Relaxed crystal structures

Ni6In2C (Fm-3m), relaxed in r2SCAN:
{"group": "Fm-3m", "cell": {"a": 7.519}, "sites": [["C", "4a", 0, 0, 0], ["In", "8c", 0.25, 0.25, 0.25], ["Ni", "24e", 0.2523, 0, 0]]}

Ni3InC (P63/mmc), relaxed in r2SCAN:
{"group": "P6_3/mmc", "cell": {"a": 5.477, "c": 4.394}, "sites": [["C", "2a", 0, 0, 0], ["In", "2d", "1/3", "2/3", 0.75], ["Ni", "6h", 0.1659, 0.3318, 0.25]]}

Ni3InC (Cmcm), relaxed in r2SCAN:
{"group": "Cmcm", "cell": {"a": 2.894, "b": 12.178, "c": 6.848}, "sites": [["C", "4a", 0, 0, 0], ["In", "4c", 0, 0.2552, 0.25], ["Ni", "4c", 0, 0.9401, 0.25], ["Ni", "8f", 0, 0.5948, 0.0627]]}
